Relaxed surfaces of CoSeTe (P213)

Miller indices refer to the conventional cell with roughly a = 6.1 Å. A slab's termination, or an adsorbate's site, needn't be the most stable one. Unless it was free, the lattice is the bulk crystal's, which may come from another functional.

A (100) slab (8 Co, 8 Se and 8 Te atoms, net moment 7.7 μB), relaxed in RPBE:
24
Lattice="6.1654 0 0 0 6.1654 0 0 0 25.1152" pbc="T T F"
Te 2.233 0.866 7.03
Se 0.805 3.956 7.155
Co 0.012 6.071 7.971
Co 2.943 3.108 8.057
Te 5.37 2.297 8.541
Se 3.847 5.397 8.501
Se 2.304 2.289 10.271
Te 0.796 5.353 10.253
Co 3.128 0.035 10.95
Co 0.043 3.003 11.023
Se 5.39 0.757 11.766
Te 3.875 3.86 11.784
Te 2.29 0.777 13.331
Se 0.776 3.84 13.349
Co 6.122 6.085 14.092
Co 3.038 3.118 14.165
Se 3.861 5.372 14.844
Te 5.369 2.27 14.862
Se 2.319 2.314 16.614
Te 0.796 5.38 16.574
Co 3.223 0.026 17.058
Co 6.153 2.988 17.144
Se 5.36 0.873 17.96
Te 3.932 3.949 18.086

A (100) slab with CO2H added as an adsorbate (1 C, 8 Co, 1 H, 2 O, 8 Se and 8 Te atoms, net moment 6.8 μB), relaxed in RPBE with the first 12 atoms held:
28
Lattice="6.1654 0 0 0 6.1654 0 0 0 25.1152" pbc="T T F"
Te 2.233 0.866 5.78
Se 0.805 3.956 5.905
Co 0.012 6.071 6.721
Co 2.943 3.108 6.807
Te 5.37 2.297 7.291
Se 3.847 5.397 7.251
Se 2.304 2.289 9.021
Te 0.796 5.353 9.003
Co 3.128 0.035 9.7
Co 0.043 3.003 9.773
Se 5.39 0.757 10.516
Te 3.875 3.86 10.534
Te 2.289 0.785 12.069
Se 0.772 3.84 12.105
Co 3.04 3.118 12.914
Co 6.129 6.091 12.85
Se 3.866 5.373 13.564
Te 5.391 2.29 13.657
Se 2.334 2.337 15.29
Te 0.794 5.387 15.309
Co 3.228 0.035 15.753
Co 0.028 3.005 16.042
Se 5.318 0.831 16.682
Te 3.89 3.95 16.773
C 0.515 3.273 17.919
O 1.374 2.326 18.442
O 0.086 4.161 18.652
H 1.481 2.553 19.392

A (100) slab with CO2H added as an adsorbate (1 C, 8 Co, 1 H, 2 O, 8 Se and 8 Te atoms, net moment 6.9 μB), relaxed in RPBE with the first 12 atoms held:
28
Lattice="6.1654 0 0 0 6.1654 0 0 0 25.1152" pbc="T T F"
Te 2.233 0.866 5.78
Se 0.805 3.956 5.905
Co 0.012 6.071 6.721
Co 2.943 3.108 6.807
Te 5.37 2.297 7.291
Se 3.847 5.397 7.251
Se 2.304 2.289 9.021
Te 0.796 5.353 9.003
Co 3.128 0.035 9.7
Co 0.043 3.003 9.773
Se 5.39 0.757 10.516
Te 3.875 3.86 10.534
Te 2.293 0.787 12.061
Se 0.772 3.841 12.094
Co 6.128 6.103 12.841
Co 3.041 3.118 12.899
Se 3.86 5.373 13.568
Te 5.38 2.306 13.664
Se 2.328 2.343 15.204
Te 0.779 5.407 15.269
Co 3.215 0.03 15.752
Co 6.144 3.034 15.952
Se 5.293 0.871 16.63
Te 3.864 3.932 16.834
O 0.764 3.222 17.786
C 0.272 3.884 18.771
O 5.37 4.544 18.807
H 0.894 3.852 19.691
